Relaxed crystal structures

Fe6Ga2B (Pnnm), relaxed in revTPSS:
{"group": "Pnnm", "cell": {"a": 4.307, "b": 8.983, "c": 5.149}, "sites": [["Fe", "4g", 0.2638, 0.8256, 0], ["Fe", "8h", 0.2766, 0.0861, 0.2588], ["Ga", "4g", 0.2632, 0.3338, 0], ["B", "2a", 0, 0, 0]]}
